Relaxed crystal structures

Cu2BeSnTe4 (I-4), relaxed in r2SCANh:
{"group": "I-4", "cell": {"a": 6.023, "c": 11.899}, "sites": [["Cu", "2a", 0, 0, 0], ["Cu", "2c", 0, 0.5, 0.25], ["Be", "2b", 0, 0, 0.5], ["Sn", "2d", 0, 0.5, 0.75], ["Te", "8g", 0.2264, 0.256, 0.3861]]}

Li2MgSnS4 (I-4), relaxed in r2SCAN:
{"group": "I-4", "cell": {"a": 5.679, "c": 11.053}, "sites": [["Li", "2a", 0, 0, 0], ["Li", "2c", 0, 0.5, 0.25], ["Mg", "2b", 0, 0, 0.5], ["Sn", "2d", 0, 0.5, 0.75], ["S", "8g", 0.2439, 0.2535, 0.8751]]}

Li2CdSnTe4 (I-4), relaxed in r2SCAN:
{"group": "I-4", "cell": {"a": 6.502, "c": 12.631}, "sites": [["Li", "2a", 0, 0, 0], ["Li", "2c", 0, 0.5, 0.25], ["Cd", "2b", 0, 0, 0.5], ["Sn", "2d", 0, 0.5, 0.75], ["Te", "8g", 0.2416, 0.2464, 0.8749]]}

Cs2CdSnO4 (I-4), relaxed in r2SCAN:
{"group": "I-4", "cell": {"a": 6.394, "c": 8.29}, "sites": [["Cs", "2a", 0, 0, 0], ["Cs", "2c", 0, 0.5, 0.25], ["Cd", "2b", 0, 0, 0.5], ["Sn", "2d", 0, 0.5, 0.75], ["O", "8g", 0.1275, 0.2726, 0.6245]]}

Na2MgSnS4 (I-4), relaxed in r2SCAN:
{"group": "I-4", "cell": {"a": 6.485, "c": 9.749}, "sites": [["Na", "2a", 0, 0, 0], ["Na", "2c", 0, 0.5, 0.25], ["Mg", "2b", 0, 0, 0.5], ["Sn", "2d", 0, 0.5, 0.75], ["S", "8g", 0.2403, 0.2964, 0.8796]]}
